Relaxed point defects in Ga2Ti2O7 (P21/c)

Each is one defect in a periodic cell, named by the atoms that it adds and removes. Nearby atoms may have rearranged, and its site needn't be the most stable one. Unless it was free, the lattice is the bulk crystal's, which may come from another functional.

Sc in place of one Ti atom (Ga16O56ScTi15, charge -1), loosely relaxed in r2SCAN:
88
Lattice="-1.7323 0 10.7679 9.5487 0 5.4843 -0.8662 9.8133 5.384" pbc="T T T"
O 0.272 2.047 1.821
Ga 1.172 1.753 3.536
O -0.173 2.728 4.499
O 4.954 2.637 4.641
O 2.859 4.904 4.67
O 2.146 2.11 5.268
O 1.327 7.686 5.614
Ga 0.735 3.073 6.196
O 0.632 4.904 6.151
Ti 8.589 1.091 6.289
Ga 5.963 3.047 6.292
Ti 3.339 1.152 6.366
Ti -0.269 6.058 7.129
Ti 5.023 6.089 7.086
O -0.669 2.247 7.245
O 2.436 0 7.342
O 4.491 2.259 7.333
Ga 2.287 7.971 7.338
O 2.368 9.803 7.401
O 1.693 2.787 7.939
O 6.864 2.721 8.003
O -1.281 4.897 8.054
O 4.013 4.973 8.055
O 0.92 6.971 8.264
O 6.149 7.049 8.253
O 0.204 0.031 8.818
Ga 0.311 1.858 8.92
Ti 2.98 3.777 8.923
O 5.385 0.004 8.972
Ga 5.503 1.831 8.995
Ti 8.085 3.745 9.044
O 3.202 7.638 9.033
O 0.158 9.738 9.027
O -1.13 2.672 9.935
O 2.099 4.89 9.938
Ti 4.488 8.658 9.901
O 4.109 2.738 9.974
Ga 1.804 6.696 10.024
Ga 7.104 6.713 9.969
Ti -0.848 8.636 9.975
O 7.19 4.897 10.061
O 1.213 2.068 10.671
O 6.422 2.154 10.727
O 3.397 0.036 10.841
O 8.567 0.118 10.847
O 5.72 7.678 10.925
O 3.567 9.798 10.934
O 0.402 7.629 11.013
Ga -0.131 3.077 11.631
O -0.054 4.852 11.555
O 4.92 4.937 11.64
Ga 5.035 3.113 11.664
O 2.766 7.071 11.696
O 8.049 7.084 11.656
Ti 2.385 1.164 11.811
Ti 7.589 1.21 11.856
Sc -1.13 6.119 12.474
Ti 4.011 6.057 12.647
O 3.661 2.23 12.691
Ga 1.407 7.991 12.724
Ga 6.66 7.971 12.651
O 6.774 9.801 12.665
O 6.707 0.017 12.816
O 0.856 2.701 13.376
O 6.034 2.781 13.38
O 3.071 4.863 13.596
O 5.265 7.058 13.643
O 0.034 7.184 13.78
O 4.457 0.008 14.258
Ga 4.643 1.828 14.35
O 7.613 7.634 14.328
O 2.453 7.579 14.358
Ti 2.005 3.714 14.478
Ti 7.239 3.766 14.473
Ti -1.495 8.593 15.121
Ti 3.571 8.69 15.329
O 6.375 4.954 15.438
Ga 1.001 6.738 15.396
Ga 6.179 6.778 15.364
O 5.616 2.131 16.054
O 4.713 7.623 16.382
O 4.135 4.871 16.898
O 7.165 7.333 16.921
O 1.963 7.15 17.047
Ga 5.796 8.008 18.055
O 7.184 4.774 18.697
O 6.802 7.527 19.688
O 6.934 9.707 21.496

Sc in place of one Ti atom (Ga16O56ScTi15, charge +1), loosely relaxed in r2SCAN:
88
Lattice="-1.7323 0 10.7679 9.5487 0 5.4843 -0.8662 9.8133 5.384" pbc="T T T"
O 3.134 0.064 1.935
O 0.281 1.801 1.88
Ga 1.277 1.65 3.585
O -0.086 2.744 4.431
O 4.995 2.763 4.646
O 2.826 4.914 4.599
O 2.186 2.119 5.32
O 1.344 7.722 5.545
Ga 0.754 3.066 6.191
Ti 8.555 1.02 6.26
Ti 3.445 1.149 6.349
Ga 5.994 3.104 6.315
O 0.564 4.882 6.281
O 3.62 7.044 6.376
O 5.541 4.864 6.617
O -0.639 2.184 7.194
O 2.518 0.033 7.344
O 4.616 2.207 7.329
Ti -0.356 5.988 7.275
Ga 2.203 8.039 7.269
Ti 4.648 6.041 7.549
O 7.025 2.687 7.963
O 1.635 2.842 8.035
O 0.915 7.007 8.264
O 6.026 7.123 8.306
O 3.471 5.019 8.604
Ti 8.462 3.681 8.669
O 0.255 0.066 8.88
Ga 0.201 1.88 8.935
O 3.254 7.684 8.945
O 5.399 0.041 8.985
Ga 5.561 1.87 8.986
O 0.295 9.65 9.164
Ti 2.605 3.639 9.361
O 7.617 4.946 9.532
Ti 4.595 8.669 9.835
Ga 7.16 6.686 9.912
O 4.006 2.648 9.998
O -1.176 2.667 10.048
Ga 1.825 6.91 9.975
Ti -0.898 8.629 9.975
O 1.491 5.016 10.318
O 8.451 0.153 10.631
O 1.288 2.303 10.636
O 6.37 2.201 10.728
O 3.616 9.804 10.829
O 5.737 7.605 10.893
O 0.361 7.606 11.059
O 0.406 4.861 11.289
O 4.913 4.918 11.483
O 2.8 7.148 11.642
Ga 5.002 3.097 11.681
O 8.017 6.919 11.651
Ti 2.378 1.2 11.762
Ti 7.584 1.211 11.777
Ga -0.278 3.09 11.761
Sc -0.925 6.255 12.286
Ti 4.05 6.061 12.533
Ga 6.664 7.911 12.601
O 6.701 9.737 12.59
O 3.609 2.246 12.714
O -1.597 4.398 12.711
O 6.783 0.008 12.77
Ga 1.494 8.041 12.774
O 0.818 2.733 13.369
O 5.983 2.852 13.401
O 3.03 4.91 13.457
O 5.288 6.989 13.592
O 0.075 7.185 13.734
O 8.205 4.837 13.758
O 4.58 0.057 14.261
O 7.65 7.579 14.28
Ga 4.62 1.874 14.371
Ti 2.019 3.763 14.422
O 2.469 7.595 14.404
Ti 7.081 3.745 14.644
Ti -1.501 8.586 15.064
Ga 6.171 6.79 15.331
Ti 3.608 8.73 15.344
Ga 1.027 6.748 15.406
O 6.181 4.963 15.568
O 5.662 2.224 16.044
O 4.803 7.698 16.335
O 2.534 9.807 16.304
O 7.217 7.334 16.893
Ga 5.738 7.994 18.023
O 6.814 7.499 19.588
O 6.853 9.619 21.429

Sc in place of one Ti atom (Ga16O56ScTi15, atomic moments summing to 0.9 μB), loosely relaxed in r2SCAN:
88
Lattice="-1.7323 0 10.7679 9.5487 0 5.4843 -0.8662 9.8133 5.384" pbc="T T T"
O 0.266 1.932 1.856
O 3.209 0.004 1.995
Ga 1.212 1.697 3.589
O -0.15 2.727 4.483
O 4.971 2.709 4.638
O 2.866 4.908 4.606
O 2.146 2.111 5.316
O 4.45 0.001 5.497
O 1.35 7.706 5.59
Ti 8.58 1.046 6.246
Ga 0.74 3.077 6.206
O 0.62 4.906 6.183
Ga 5.97 3.056 6.307
O 5.779 4.882 6.318
Ti 3.383 1.157 6.362
O -0.659 2.217 7.221
Ti -0.293 6.029 7.178
O 4.53 2.249 7.328
Ti 4.896 6.051 7.279
Ga 2.266 7.983 7.318
O 2.473 0.027 7.359
O 6.91 2.705 8
O 1.642 2.857 8.008
O -1.289 4.858 8.126
O 3.836 4.968 8.264
O 0.928 6.973 8.265
O 6.123 7.105 8.262
O 0.229 0.03 8.83
Ga 0.272 1.852 8.915
Ti 8.219 3.714 8.903
O 5.39 0.039 8.956
Ga 5.49 1.872 9.001
O 3.225 7.64 9.004
Ti 2.803 3.794 9.14
O 0.22 9.687 9.119
O 7.335 4.91 9.846
Ga 7.142 6.719 9.924
Ti 4.522 8.668 9.869
O -1.162 2.627 9.974
O 4.034 2.705 10.007
Ga 1.813 6.772 10.017
Ti -0.882 8.615 9.997
O 1.864 4.927 10.175
O 8.495 0.138 10.74
O 1.24 2.096 10.655
O 6.378 2.178 10.736
O 3.435 0.009 10.893
O 5.746 7.665 10.89
O 0.363 7.572 11.068
O 4.945 4.946 11.54
O -0.13 4.766 11.6
O 8.055 7.022 11.63
Ga -0.156 2.931 11.667
Ga 5.007 3.121 11.677
O 2.808 7.155 11.669
Ti 2.406 1.156 11.803
Ti 7.579 1.221 11.815
Sc -1.13 6.297 12.495
Ti 4.045 6.073 12.563
Ga 6.677 7.948 12.611
O 6.761 9.775 12.624
O 3.623 2.263 12.715
Ga 1.462 8.026 12.745
O 6.746 0.029 12.816
O -2.088 4.667 13.032
O 0.835 2.686 13.385
O 6.007 2.816 13.391
O 3.068 4.9 13.501
O 5.287 7.038 13.594
O 0.071 7.224 13.793
O 4.477 0.034 14.235
O 7.642 7.609 14.29
Ga 4.63 1.852 14.362
Ti 2.032 3.738 14.416
O 2.473 7.59 14.375
Ti 7.186 3.756 14.533
Ti -1.475 8.57 15.084
Ga 6.179 6.789 15.321
Ti 3.605 8.713 15.315
Ga 1.038 6.743 15.409
O 6.313 4.963 15.476
O 5.624 2.156 16.053
O 4.766 7.662 16.337
O 7.186 7.392 16.871
O 1.951 7.098 17.09
Ga 5.762 8.029 18.013
O 6.867 7.457 19.585
O 6.884 9.637 21.43
